Relaxed point defects in CdZn2S3 (Cc)

Each is one defect in a periodic cell, named by the atoms that it adds and removes. Nearby atoms may have rearranged, and its site needn't be the most stable one. Unless it was free, the lattice is the bulk crystal's, which may come from another functional.

Mn in place of one Cd atom (Cd7MnS24Zn16, charge -1, atomic moments summing to 3.9 μB), relaxed in r2SCAN:
48
Lattice="-5.607 5.9019 6.3856 -5.607 -5.9019 6.3856 7.9663 5.9019 6.3942" pbc="T T T"
S 0.068 1.134 2.387
Cd -1.08 -0.998 3.164
S -4.45 -2.875 5.581
S -4.593 0.96 5.554
S -1.007 3.104 5.55
S -1.042 -1.138 5.695
S 2.379 4.785 5.715
S -4.478 4.858 5.745
Mn -5.572 -4.879 6.349
Zn -5.604 -0.987 6.392
Cd -2.187 1.015 6.39
Zn -5.597 2.901 6.398
Zn 1.188 2.903 6.408
Zn -2.233 4.921 6.387
Zn 4.601 4.928 6.416
S -2.115 -3.104 8.745
S -5.708 -0.968 8.74
S -2.325 4.931 8.737
S -5.506 2.799 8.753
S 1.282 2.795 8.759
S 4.466 4.933 8.768
S -2.119 1.125 8.929
S 1.255 7.02 8.904
Zn -6.709 -2.911 9.577
Cd -3.305 -1.021 9.569
Zn -6.712 0.973 9.579
Zn 0.094 0.975 9.638
Zn -3.32 3.004 9.605
Zn 3.469 2.994 9.616
Cd 0.077 4.875 9.565
Zn -3.342 6.878 9.556
Zn 3.47 6.882 9.608
S -6.826 0.957 11.924
S -3.456 6.86 11.907
S 0.171 8.996 11.948
S 0.076 0.96 11.996
S -3.208 3.094 11.955
S 0.141 4.78 12.097
Cd -1.048 6.92 12.748
Cd -4.426 1.02 12.758
Zn -7.845 2.886 12.775
Zn -1.01 2.884 12.804
Zn -4.432 4.912 12.784
S -4.54 4.935 15.132
S -0.947 2.813 15.161
S -0.963 7.019 15.279
Zn -5.531 2.997 15.981
Cd -2.143 4.89 15.983

Mn in place of one Cd atom (Cd7MnS24Zn16, atomic moments summing to 4.5 μB), relaxed in r2SCAN:
48
Lattice="-5.607 5.9019 6.3856 -5.607 -5.9019 6.3856 7.9663 5.9019 6.3942" pbc="T T T"
S 0.069 1.125 2.422
Cd -1.086 -1.012 3.16
S -1.015 3.101 5.549
S -4.453 -2.887 5.587
S -4.594 0.959 5.557
S -1.047 -1.128 5.69
S 2.372 4.785 5.712
S -4.483 4.865 5.743
Zn -5.602 -0.993 6.394
Cd -2.19 1.019 6.387
Zn -5.593 2.905 6.4
Zn 1.186 2.899 6.4
Zn -2.236 4.926 6.386
Zn 4.592 4.92 6.413
S -2.113 -3.099 8.739
S -5.703 -0.968 8.741
S -2.316 4.936 8.735
S -5.498 2.8 8.754
S 1.282 2.802 8.752
S 4.464 4.932 8.765
S -2.124 1.117 8.919
S 1.25 7.016 8.904
Zn -6.71 -2.906 9.578
Cd -3.304 -1.026 9.569
Zn -6.71 0.974 9.582
Zn 0.094 0.98 9.62
Zn -3.306 3.004 9.599
Zn 3.468 2.991 9.617
Cd 0.079 4.873 9.568
Zn -3.329 6.883 9.564
Zn 3.465 6.881 9.607
S -6.813 0.955 11.928
S -3.448 6.859 11.913
S 0.176 8.994 11.949
S 0.051 0.957 11.98
S -3.205 3.095 11.953
S 0.144 4.787 12.096
Cd -1.045 6.924 12.749
Cd -4.415 1.023 12.759
Mn 2.354 1.021 12.783
Zn -7.837 2.884 12.769
Zn -1.007 2.89 12.798
Zn -4.434 4.914 12.783
S -4.531 4.938 15.131
S -0.948 2.813 15.157
S -0.961 7.019 15.278
Zn -5.527 3.001 15.978
Cd -2.137 4.891 15.985

Mn in place of one Cd atom (Cd7MnS24Zn16, charge +2, atomic moments summing to 3 μB), relaxed in r2SCAN:
48
Lattice="-5.607 5.9019 6.3856 -5.607 -5.9019 6.3856 7.9663 5.9019 6.3942" pbc="T T T"
S 0.087 1.139 2.338
Cd -1.066 -1.026 3.148
S -1.034 3.109 5.523
S -4.521 -2.927 5.64
S -4.585 0.963 5.566
S -1.061 -1.147 5.677
S 2.391 4.797 5.718
S -4.55 4.901 5.785
Mn -5.604 -4.888 6.396
Cd -2.177 1.017 6.4
Zn -5.626 2.87 6.415
Zn 1.184 2.921 6.377
Zn -2.23 4.939 6.387
Zn 4.61 4.908 6.433
S -2.118 -3.106 8.746
S -5.686 -0.946 8.737
S 1.279 2.8 8.739
S -2.312 4.922 8.72
S -5.485 2.793 8.756
S 4.476 4.929 8.786
S -2.106 1.117 8.931
S 1.241 7.025 8.91
Zn -6.714 -2.853 9.556
Cd -3.291 -1.022 9.576
Zn -6.718 0.985 9.574
Zn 0.116 0.97 9.578
Zn -3.289 2.993 9.609
Zn 3.447 2.986 9.6
Cd 0.087 4.878 9.563
Zn -3.284 6.862 9.554
Zn 3.453 6.87 9.613
S -6.827 0.959 11.923
S -3.477 6.863 11.89
S 0.134 0.965 11.983
S -3.186 3.082 11.958
S 0.161 8.992 11.958
S 0.132 4.788 12.093
Cd -4.42 1.024 12.768
Zn -7.828 2.869 12.795
Zn -0.989 2.904 12.82
Zn -4.429 4.896 12.762
Zn 2.339 4.946 12.796
Cd -1.079 6.922 12.751
S -4.522 4.93 15.118
S -0.947 2.799 15.176
S -0.98 7.022 15.294
Zn -5.529 3.005 15.983
Cd -2.143 4.887 15.986

Mn in place of one Cd atom (Cd7MnS24Zn16, charge +2, atomic moments summing to 3.1 μB), relaxed in HSE06:
48
Lattice="-5.607 5.9019 6.3856 -5.607 -5.9019 6.3856 7.9663 5.9019 6.3942" pbc="T T T"
S 0.11 1.121 2.338
Cd -1.077 -1.03 3.15
S -1.029 3.093 5.52
S -4.509 -2.903 5.642
S -4.578 0.961 5.557
S -1.062 -1.124 5.672
S 2.378 4.814 5.716
S -4.541 4.888 5.789
Cd -2.183 1.02 6.393
Zn -5.629 2.863 6.41
Zn 1.187 2.923 6.379
Zn -2.22 4.932 6.392
Zn 4.604 4.896 6.432
S -5.683 -0.95 8.744
S 1.268 2.821 8.741
S -2.306 4.92 8.732
S -2.117 -3.082 8.75
S -5.488 2.811 8.754
S 4.472 4.923 8.792
S -2.112 1.1 8.914
S 1.245 7.006 8.905
Zn -6.71 -2.868 9.551
Cd -3.295 -1.018 9.582
Zn -6.709 0.991 9.576
Zn 0.114 0.976 9.572
Zn -3.287 2.983 9.605
Zn 3.445 2.968 9.597
Cd 0.084 4.881 9.571
Zn -3.265 6.871 9.569
Zn 3.463 6.879 9.605
S -6.815 0.957 11.926
S -3.464 6.859 11.907
S 0.105 0.96 11.974
S -3.201 3.072 11.956
S 0.158 8.976 11.956
S 0.122 4.809 12.093
Cd -4.423 1.025 12.773
Mn 2.358 1.021 12.771
Zn -7.818 2.877 12.793
Zn -0.999 2.913 12.81
Zn -4.427 4.892 12.772
Zn 2.333 4.956 12.799
Cd -1.077 6.925 12.76
S -4.525 4.923 15.127
S -0.952 2.824 15.171
S -0.973 7.001 15.293
Zn -5.523 2.991 15.985
Cd -2.155 4.892 15.985

Mn in place of one Cd atom (Cd7MnS24Zn16, charge +1, atomic moments summing to 3.8 μB), relaxed in HSE06:
48
Lattice="-5.607 5.9019 6.3856 -5.607 -5.9019 6.3856 7.9663 5.9019 6.3942" pbc="T T T"
S 0.051 1.109 2.41
Cd -1.095 -1.025 3.172
S -1.023 3.086 5.547
S -4.455 -2.901 5.591
S -4.588 0.96 5.57
S -1.05 -1.113 5.695
S 2.364 4.796 5.716
S -4.487 4.883 5.743
Zn -5.602 -0.999 6.389
Cd -2.197 1.021 6.408
Zn -5.598 2.91 6.393
Zn 1.182 2.905 6.393
Zn -2.218 4.932 6.369
Zn 4.586 4.91 6.425
S -2.118 -3.088 8.739
S -5.693 -0.968 8.738
S -5.499 2.816 8.749
S -2.309 4.933 8.723
S 1.276 2.805 8.756
S 4.47 4.929 8.777
S -2.12 1.102 8.934
S 1.247 7.006 8.902
Zn -3.31 6.88 9.542
Zn -6.715 -2.895 9.576
Cd -3.308 -1.031 9.582
Zn -6.704 0.982 9.565
Zn 0.108 0.977 9.619
Zn -3.302 3 9.6
Zn 3.47 2.978 9.607
Cd 0.082 4.875 9.566
Zn 3.466 6.88 9.617
S -6.802 0.963 11.918
S -3.444 6.864 11.899
S 0.167 8.991 11.95
S 0.057 0.958 12.007
S -3.211 3.09 11.954
S 0.135 4.79 12.089
Cd -1.046 6.922 12.736
Cd -4.416 1.026 12.768
Mn 2.35 1.021 12.787
Zn -7.827 2.886 12.766
Zn -1.017 2.903 12.81
Zn -4.426 4.913 12.778
S -4.52 4.937 15.136
S -0.953 2.821 15.169
S -0.968 7.006 15.265
Zn -5.526 2.996 15.978
Cd -2.137 4.895 15.982

Mn in place of one Cd atom (Cd7MnS24Zn16, atomic moments summing to 4.6 μB), relaxed in HSE06:
48
Lattice="-5.607 5.9019 6.3856 -5.607 -5.9019 6.3856 7.9663 5.9019 6.3942" pbc="T T T"
S 0.054 1.12 2.418
Cd -1.079 -1.014 3.163
S -4.447 -2.877 5.585
S -4.582 0.962 5.562
S -1.026 3.1 5.553
S -1.054 -1.131 5.685
S 2.362 4.784 5.704
S -4.482 4.857 5.732
Mn -5.603 -4.879 6.382
Zn -5.607 -0.992 6.389
Cd -2.189 1.017 6.385
Zn -5.601 2.905 6.398
Zn 1.178 2.898 6.4
Zn -2.235 4.934 6.387
Zn 4.585 4.928 6.411
S -5.683 -0.964 8.739
S -2.298 4.939 8.74
S -2.119 -3.104 8.754
S -5.506 2.8 8.754
S 1.273 2.794 8.757
S 4.487 4.933 8.764
S -2.135 1.115 8.907
S 1.242 7.017 8.895
Zn -6.705 -2.899 9.58
Cd -3.298 -1.028 9.57
Zn -6.718 0.972 9.579
Zn 0.085 0.97 9.622
Zn -3.309 3.007 9.597
Zn 3.467 2.997 9.615
Cd 0.09 4.873 9.567
Zn -3.341 6.876 9.567
Zn 3.462 6.872 9.606
S -6.796 0.961 11.929
S -3.421 6.866 11.922
S 0.056 0.964 11.983
S -3.216 3.094 11.954
S 0.163 8.995 11.951
S 0.132 4.782 12.087
Cd -4.411 1.02 12.763
Zn -7.835 2.881 12.779
Zn -1.018 2.888 12.806
Zn -4.434 4.92 12.779
Cd -1.035 6.922 12.755
S -4.509 4.939 15.129
S -0.948 2.808 15.167
S -0.976 7.016 15.276
Zn -5.527 3.009 15.979
Cd -2.131 4.887 15.986

V in place of one Zn atom (Cd8S24VZn15, charge +1, atomic moments summing to 1.8 μB), loosely relaxed in r2SCAN:
48
Lattice="-5.607 5.9019 6.3856 -5.607 -5.9019 6.3856 7.9663 5.9019 6.3942" pbc="T T T"
S 0.074 1.117 2.508
Cd -1.104 -1.023 3.168
Zn -1.125 2.96 3.224
S -4.615 0.944 5.548
S -4.406 -2.788 5.559
S -1.008 3.105 5.554
S -1.032 -1.12 5.691
S -4.417 4.774 5.701
S 2.341 4.787 5.708
V -5.629 -0.985 6.414
Cd -2.167 1.022 6.378
Zn -5.62 2.928 6.423
Zn 1.188 2.894 6.401
Zn -2.208 4.92 6.408
Zn 4.563 4.916 6.391
S -5.725 -0.962 8.75
S 4.465 4.937 8.737
S -2.119 -3.101 8.752
S -5.503 2.807 8.756
S 1.264 2.801 8.757
S -2.321 4.943 8.751
S -2.153 1.125 8.894
S 1.242 7.024 8.9
Cd 0.075 4.883 9.528
Cd -3.275 -1.022 9.581
Zn -6.739 1.03 9.606
Zn 0.061 0.972 9.589
Zn -3.311 3.011 9.603
Zn 3.453 3.011 9.553
Zn -3.321 6.884 9.598
Zn 3.452 6.869 9.554
S -6.82 0.959 11.933
S -0.032 0.952 11.932
S -3.427 6.859 11.938
S 0.175 9.003 11.946
S -3.211 3.112 11.953
S 0.137 4.776 12.111
Cd -4.414 1.037 12.754
Cd 2.35 0.984 12.774
Zn -1.053 2.839 12.816
Zn -7.768 2.9 12.802
Zn -4.428 4.924 12.792
Cd -1.056 6.97 12.781
S -4.547 4.94 15.129
S -0.947 2.804 15.159
S -0.979 7.017 15.305
Zn -5.532 3.007 15.978
Cd -2.161 4.876 15.958

V in place of one Zn atom (Cd8S24VZn15, charge -1, atomic moments summing to 3.1 μB), relaxed in r2SCAN:
48
Lattice="-5.607 5.9019 6.3856 -5.607 -5.9019 6.3856 7.9663 5.9019 6.3942" pbc="T T T"
S 0.051 1.13 2.544
Cd -1.071 -1.036 3.149
V -1.21 3.035 3.34
S -4.593 0.964 5.507
S -4.409 -2.809 5.593
S -1.044 -1.121 5.694
S -0.925 3.119 5.739
S -4.401 4.783 5.672
S 2.379 4.776 5.712
Cd -5.6 -4.903 6.418
Zn -5.61 -0.958 6.402
Cd -2.195 1.032 6.365
Zn -5.577 2.901 6.37
Zn -2.196 4.942 6.419
Zn 4.591 4.92 6.406
Zn 1.26 2.892 6.498
S -5.741 -0.938 8.724
S -5.498 2.786 8.709
S 4.471 4.927 8.749
S -2.139 -3.098 8.771
S 1.304 2.792 8.83
S -2.333 4.951 8.755
S -2.143 1.108 8.903
S 1.226 7.022 8.885
Zn 3.453 6.883 9.549
Cd -3.369 -1.016 9.561
Zn -6.706 0.987 9.577
Zn 0.07 0.956 9.59
Zn -3.326 2.999 9.56
Zn 3.49 3.009 9.648
Cd 0.068 4.879 9.552
Zn -3.357 6.874 9.611
S -6.827 0.986 11.933
S -0.025 0.952 11.926
S -3.263 3.097 11.903
S 0.185 9 11.944
S -3.417 6.86 11.962
S 0.143 4.781 12.075
Cd -4.423 1.011 12.743
Zn -1.071 2.894 12.711
Zn -7.825 2.912 12.807
Zn -4.442 4.92 12.779
Cd -1.009 6.92 12.764
S -1.01 2.784 15.026
S -4.537 4.922 15.123
S -0.963 7.036 15.292
Cd -2.116 4.866 15.915
Zn -5.553 2.999 15.98

V in place of one Zn atom (Cd8S24VZn15, atomic moments summing to 2.5 μB), loosely relaxed in r2SCAN:
48
Lattice="-5.607 5.9019 6.3856 -5.607 -5.9019 6.3856 7.9663 5.9019 6.3942" pbc="T T T"
S 0.059 1.101 2.527
Cd -1.122 -1.029 3.194
S -4.524 1.133 5.481
S -4.399 -2.862 5.556
S -0.992 3.11 5.57
S -1.048 -1.127 5.719
S -4.417 4.808 5.701
S 2.349 4.783 5.713
V -5.539 -0.878 6.348
Cd -2.159 1.039 6.39
Zn 1.194 2.896 6.41
Zn -5.619 2.971 6.415
Zn -2.207 4.919 6.408
Zn 4.562 4.906 6.407
S -2.124 -3.102 8.76
S -5.739 -0.992 8.765
S -5.522 2.807 8.757
S 1.265 2.795 8.759
S -2.328 4.938 8.752
S 4.451 4.932 8.751
S -2.159 1.111 8.913
S 1.238 7.013 8.902
Zn 3.47 6.908 9.536
Zn -6.722 -2.922 9.608
Cd -3.337 -1.031 9.577
Zn -6.719 0.97 9.594
Zn 0.06 0.971 9.598
Zn -3.329 3.004 9.595
Zn 3.459 2.987 9.592
Cd 0.065 4.869 9.579
Zn -3.331 6.881 9.6
S -0.047 0.938 11.939
S -6.814 0.95 11.934
S -3.241 3.098 11.944
S -3.43 6.855 11.944
S 0.162 8.993 11.953
S 0.127 4.74 12.107
Cd -4.422 1.022 12.761
Cd 2.342 1.006 12.78
Zn -7.812 2.873 12.792
Zn -1.055 2.867 12.779
Zn -4.439 4.918 12.791
Cd -1.026 6.898 12.752
S -0.935 2.82 15.121
S -4.543 4.935 15.136
S -0.966 7.017 15.281
Zn -5.535 3 15.983
Cd -2.139 4.881 15.955

V in place of one Zn atom (Cd8S24VZn15, charge +2, atomic moments summing to 0.9 μB), relaxed in r2SCAN:
48
Lattice="-5.607 5.9019 6.3856 -5.607 -5.9019 6.3856 7.9663 5.9019 6.3942" pbc="T T T"
S 0.089 1.115 2.503
Cd -1.098 -1.023 3.158
Zn -1.135 2.926 3.217
S -1.01 3.104 5.537
S -4.428 -2.709 5.571
S -4.627 0.86 5.559
S -1.03 -1.121 5.68
S -4.41 4.761 5.698
S 2.328 4.791 5.698
V -5.62 -0.988 6.414
Cd -2.134 1.018 6.389
Zn 1.183 2.893 6.394
Zn -2.204 4.913 6.413
Zn 4.55 4.913 6.379
Zn -5.64 2.952 6.451
S -5.747 -0.956 8.676
S 4.464 4.933 8.735
S -2.12 -3.106 8.762
S -5.49 2.801 8.761
S 1.252 2.796 8.758
S -2.307 4.944 8.757
S -2.162 1.127 8.895
S 1.238 7.033 8.907
Zn 3.437 3.012 9.512
Cd 0.087 4.89 9.502
Zn 3.445 6.862 9.511
Cd -3.251 -1.024 9.577
Zn 0.053 0.965 9.589
Zn -6.755 1.067 9.617
Zn -3.296 3.019 9.611
Zn -3.311 6.878 9.607
S -6.833 0.962 11.937
S -0.034 0.954 11.932
S -3.427 6.858 11.941
S 0.18 9 11.949
S -3.199 3.118 11.956
S 0.206 4.786 12.161
Cd -4.418 1.048 12.753
Cd 2.332 0.951 12.784
Zn -1.061 2.823 12.822
Zn -7.733 2.908 12.831
Zn -4.424 4.924 12.797
Cd -1.071 6.995 12.797
S -4.554 4.942 15.128
S -0.948 2.807 15.158
S -0.987 7.011 15.319
Zn -5.533 3.018 15.982
Cd -2.179 4.871 15.957

V in place of one Zn atom (Cd8S24VZn15, charge +3), loosely relaxed in r2SCAN:
48
Lattice="-5.607 5.9019 6.3856 -5.607 -5.9019 6.3856 7.9663 5.9019 6.3942" pbc="T T T"
S 0.009 1.27 2.572
Cd -1.176 -1.164 3.208
S -1.03 3.112 5.431
S -4.379 -2.826 5.557
S -4.624 0.959 5.593
S -1.011 -1.12 5.693
S 2.318 4.79 5.699
S -4.467 4.778 5.75
Cd -2.237 0.942 6.384
Zn 1.317 2.873 6.449
Zn 4.54 4.914 6.39
Zn -2.29 5.033 6.425
S -2.098 -3.093 8.725
S -5.485 2.763 8.743
S -2.333 4.94 8.741
S 4.458 4.942 8.735
S -5.791 -1.112 8.784
S 1.249 2.814 8.762
S -2.139 1.133 8.874
S 1.282 7.049 8.909
V -6.722 -2.911 9.615
Cd -3.201 -1.024 9.589
Zn 0.077 0.969 9.587
Zn -6.784 1.068 9.643
Zn -3.309 3.004 9.613
Zn 3.449 2.997 9.585
Cd 0.088 4.917 9.557
Zn -3.177 6.904 9.639
Zn 3.424 6.777 9.67
S -6.799 0.953 11.941
S -0.057 0.953 11.948
S -3.448 6.844 11.923
S 0.147 9.02 11.946
S -3.209 3.101 11.956
S 0.136 4.817 12.103
Zn -1.014 2.919 12.644
Cd 2.336 1.035 12.667
Zn 2.35 4.874 12.652
Cd -4.402 1.04 12.777
Zn -7.789 2.896 12.773
Zn -4.413 4.903 12.799
Cd -1.039 6.959 12.752
Zn 2.3 8.793 12.8
S -4.523 4.936 15.13
S -0.81 2.804 15.227
S -0.978 7.019 15.277
Zn -5.506 3.013 15.996
Cd -2.182 4.956 16.021

V in place of one Zn atom (Cd8S24VZn15, charge +3), relaxed in HSE06:
48
Lattice="-5.607 5.9019 6.3856 -5.607 -5.9019 6.3856 7.9663 5.9019 6.3942" pbc="T T T"
S -0.01 1.289 2.579
Cd -1.179 -1.165 3.213
S -1.039 3.105 5.401
S -4.391 -2.835 5.554
S -4.611 0.962 5.6
S -1.008 -1.111 5.687
S -4.477 4.782 5.748
S 2.316 4.805 5.693
Cd -2.237 0.933 6.383
Zn 1.333 2.88 6.448
Zn 4.54 4.91 6.391
Zn -2.298 5.047 6.422
S -2.103 -3.086 8.723
S -2.318 4.932 8.74
S 4.468 4.944 8.736
S -5.789 -1.141 8.793
S -5.492 2.769 8.752
S 1.239 2.824 8.759
S -2.145 1.121 8.863
S 1.276 7.045 8.905
V -6.729 -2.907 9.615
Cd -3.193 -1.027 9.597
Zn 0.076 0.969 9.583
Zn -3.308 2.996 9.616
Zn 3.446 2.996 9.577
Cd 0.092 4.92 9.557
Zn -3.158 6.899 9.644
Zn -6.791 1.072 9.651
Zn 3.419 6.768 9.677
S -0.049 0.95 11.948
S -6.784 0.96 11.95
S -3.436 6.846 11.925
S 0.142 9.007 11.949
S -3.215 3.093 11.96
S 0.127 4.825 12.094
Zn -1.013 2.919 12.628
Zn 2.345 4.875 12.641
Cd 2.33 1.035 12.663
Cd -4.4 1.041 12.787
Zn -7.795 2.906 12.768
Zn -4.408 4.903 12.803
Cd -1.04 6.956 12.753
Zn 2.296 8.789 12.807
S -4.508 4.934 15.134
S -0.788 2.812 15.242
S -0.982 7.009 15.268
Zn -5.51 3.015 15.997
Cd -2.181 4.963 16.03

V in place of one Zn atom (Cd8S24VZn15, charge +2, atomic moments summing to 0.9 μB), relaxed in HSE06:
48
Lattice="-5.607 5.9019 6.3856 -5.607 -5.9019 6.3856 7.9663 5.9019 6.3942" pbc="T T T"
S 0.023 1.213 2.542
Cd -1.139 -1.108 3.194
S -4.394 -2.831 5.548
S -1.033 3.099 5.463
S -4.601 0.953 5.587
S -1.015 -1.119 5.686
S -4.465 4.782 5.73
S 2.334 4.793 5.691
Cd -2.221 0.956 6.377
Zn 1.279 2.881 6.42
Zn 4.558 4.908 6.39
Zn -2.267 4.997 6.406
S -2.102 -3.094 8.731
S 1.25 2.814 8.748
S -2.315 4.935 8.738
S 4.48 4.928 8.737
S -5.742 -1.08 8.77
S -5.495 2.779 8.754
S -2.142 1.112 8.87
S 1.277 7.028 8.9
V -6.725 -2.91 9.606
Cd -3.232 -1.035 9.58
Zn -6.758 1.03 9.624
Zn 0.08 0.965 9.582
Zn -3.303 2.995 9.608
Zn 3.455 2.989 9.579
Cd 0.09 4.903 9.558
Zn -3.228 6.896 9.618
Zn 3.446 6.795 9.65
S -6.787 0.957 11.94
S -0.036 0.953 11.94
S -3.421 6.848 11.925
S 0.154 8.995 11.948
S -3.214 3.086 11.959
S 0.134 4.8 12.086
Cd 2.344 1.031 12.7
Zn -1.016 2.905 12.69
Zn 2.351 4.88 12.701
Cd -4.403 1.026 12.778
Zn -7.801 2.898 12.77
Zn -4.411 4.906 12.795
Cd -1.029 6.935 12.75
Zn 2.323 8.786 12.802
S -4.504 4.926 15.132
S -0.847 2.794 15.209
S -0.972 7.003 15.267
Zn -5.511 3.002 15.989
Cd -2.158 4.926 16.003

V in place of one Zn atom (Cd8S24VZn15, charge +1, atomic moments summing to 1.8 μB), relaxed in HSE06:
48
Lattice="-5.607 5.9019 6.3856 -5.607 -5.9019 6.3856 7.9663 5.9019 6.3942" pbc="T T T"
S 0.049 1.145 2.52
Cd -1.124 -1.059 3.19
S -1.021 3.096 5.547
S -4.402 -2.816 5.554
S -4.599 0.962 5.567
S -1.033 -1.112 5.695
S -4.45 4.791 5.713
S 2.342 4.794 5.701
Cd -2.218 0.988 6.386
Zn -5.623 2.896 6.403
Zn 1.23 2.894 6.419
Zn 4.564 4.916 6.399
Zn -2.243 4.963 6.412
S -2.114 -3.092 8.745
S -2.319 4.944 8.747
S 4.474 4.938 8.747
S -5.712 -0.998 8.752
S -5.508 2.803 8.753
S 1.261 2.813 8.759
S -2.153 1.114 8.888
S 1.248 7.019 8.896
V -6.73 -2.899 9.61
Cd -3.273 -1.027 9.58
Zn -6.735 1.007 9.606
Zn 0.07 0.976 9.593
Zn -3.316 3.004 9.602
Zn 3.464 2.999 9.59
Cd 0.079 4.889 9.568
Zn 3.441 6.841 9.62
Zn -3.285 6.895 9.61
S -6.802 0.962 11.94
S -0.03 0.96 11.945
S -3.419 6.86 11.939
S -3.221 3.093 11.955
S 0.16 8.997 11.951
S 0.135 4.797 12.091
Cd 2.355 1.03 12.734
Zn -1.026 2.904 12.747
Zn 2.355 4.905 12.749
Cd -4.414 1.028 12.767
Zn -7.811 2.9 12.78
Zn -4.423 4.917 12.791
Cd -1.027 6.933 12.759
S -4.522 4.937 15.134
S -0.927 2.805 15.165
S -0.972 7.009 15.278
Zn -5.525 3.004 15.987
Cd -2.157 4.908 15.979

V in place of one Zn atom (Cd8S24VZn15, atomic moments summing to 2.5 μB), relaxed in HSE06:
48
Lattice="-5.607 5.9019 6.3856 -5.607 -5.9019 6.3856 7.9663 5.9019 6.3942" pbc="T T T"
S 0.056 1.005 2.516
Cd -1.145 -1.08 3.21
S -4.586 0.98 5.528
S -4.426 -2.815 5.581
S -1 3.103 5.565
S -1.057 -1.115 5.722
S -4.422 4.784 5.682
S 2.347 4.793 5.71
Cd -5.6 -4.908 6.377
Cd -2.2 1.04 6.363
Zn -5.602 2.904 6.39
Zn 1.183 2.901 6.42
Zn -2.207 4.92 6.401
Zn 4.569 4.914 6.408
S -5.658 -0.817 8.719
S -5.504 2.826 8.741
S -2.301 4.937 8.747
S -2.144 -3.098 8.778
S 1.269 2.803 8.771
S 4.454 4.92 8.755
S -2.136 1.125 8.886
S 1.221 7.007 8.893
V -6.637 -2.859 9.521
Cd -3.285 -0.998 9.581
Zn 0.075 0.97 9.599
Zn -6.735 1.05 9.611
Zn -3.314 3.007 9.592
Zn 3.455 2.989 9.616
Cd 0.079 4.871 9.581
Zn -3.329 6.856 9.605
Zn 3.442 6.871 9.579
S -0.024 0.954 11.946
S -3.235 3.093 11.944
S -6.82 0.978 11.95
S -3.422 6.863 11.952
S 0.163 8.989 11.955
S 0.135 4.789 12.1
Cd -4.427 1.025 12.761
Zn -7.834 2.903 12.811
Zn -1.043 2.891 12.78
Zn -4.437 4.918 12.792
Zn 2.365 4.955 12.767
Cd -1.03 6.924 12.771
S -0.952 2.775 15.127
S -4.523 4.928 15.14
S -0.981 7.009 15.292
Cd -2.123 4.851 15.944
Zn -5.543 2.999 15.985

V in place of one Zn atom (Cd8S24VZn15, charge -1, atomic moments summing to 3 μB), loosely relaxed in HSE06:
48
Lattice="-5.607 5.9019 6.3856 -5.607 -5.9019 6.3856 7.9663 5.9019 6.3942" pbc="T T T"
S 0.038 1.135 2.536
Cd -1.066 -1.002 3.162
V -1.255 3.041 3.381
S -4.582 0.97 5.504
S -4.407 -2.81 5.596
S -1.048 -1.115 5.695
S -4.412 4.795 5.673
S 2.373 4.79 5.705
S -0.931 3.124 5.773
Cd -2.189 1.047 6.335
Cd -5.594 -4.895 6.433
Zn -5.605 -0.951 6.412
Zn -5.577 2.902 6.369
Zn -2.198 4.938 6.415
Zn 4.589 4.923 6.402
Zn 1.246 2.899 6.49
S -5.73 -0.949 8.724
S -5.521 2.81 8.718
S 4.488 4.926 8.749
S -2.141 -3.092 8.778
S 1.312 2.798 8.832
S -2.323 4.958 8.764
S -2.151 1.089 8.885
S 1.21 6.999 8.878
Zn -3.327 2.992 9.542
Zn 3.453 6.886 9.544
Cd -3.38 -1.025 9.56
Zn -6.7 0.965 9.57
Zn 0.067 0.958 9.587
Zn 3.506 3.003 9.649
Cd 0.065 4.865 9.557
Zn -3.379 6.878 9.603
S -6.813 0.982 11.932
S -0.005 0.952 11.927
S -3.268 3.088 11.892
S 0.178 8.989 11.939
S -3.403 6.866 11.962
S 0.139 4.784 12.073
Cd -4.423 1.013 12.746
Zn -1.07 2.888 12.719
Zn -7.818 2.906 12.809
Zn -4.436 4.92 12.779
Cd -1.007 6.915 12.764
S -1.035 2.778 15.017
S -4.512 4.928 15.127
S -0.964 7.021 15.281
Cd -2.084 4.846 15.927
Zn -5.545 3.002 15.97

W in place of one Cd atom (Cd7S24WZn16, charge +4), relaxed in r2SCAN:
48
Lattice="-5.607 5.9019 6.3856 -5.607 -5.9019 6.3856 7.9663 5.9019 6.3942" pbc="T T T"
S 0.028 1.124 2.276
Cd -1.156 -1.179 3.208
S 2.107 0.953 5.489
S -1.04 3.074 5.528
S -4.55 -3.117 5.623
S -4.567 0.946 5.56
S -1.064 -1.115 5.695
S 2.39 4.794 5.714
S -4.572 5.107 5.793
Zn 1.184 2.919 6.337
W -5.629 -4.868 6.435
Zn -1.991 4.962 6.442
Cd -2.194 1.017 6.463
Zn 4.515 4.738 6.533
S -5.438 2.8 8.743
S 1.254 2.824 8.698
S -2.33 4.91 8.701
S -2.126 -3.095 8.765
S -5.666 -0.957 8.756
S 4.445 4.947 8.83
S 1.217 7.025 8.9
S -2.091 1.111 8.977
Zn 0.133 0.964 9.384
Zn 3.432 2.946 9.355
Cd 0.077 4.891 9.536
Zn -6.831 -2.718 9.617
Cd -3.272 -1.014 9.591
Zn -6.671 0.997 9.557
Zn -3.255 2.988 9.622
Zn -3.144 6.845 9.611
Zn 3.378 6.883 9.623
S -6.762 0.958 11.884
S 0.172 9.004 11.943
S -3.19 3.092 11.952
S 0.236 0.975 12.079
S 0.128 4.792 12.06
Cd -1.099 6.922 12.701
Cd -4.364 1.024 12.775
Zn -4.434 4.894 12.754
Zn -7.568 2.838 12.874
Zn -1.099 3.074 12.911
Zn 2.213 5.11 12.882
Zn 2.221 8.599 12.871
S -4.533 4.9 15.11
S -0.984 2.803 15.208
S -0.922 7.02 15.248
Cd -2.154 4.94 15.827
Zn -5.536 2.99 15.976
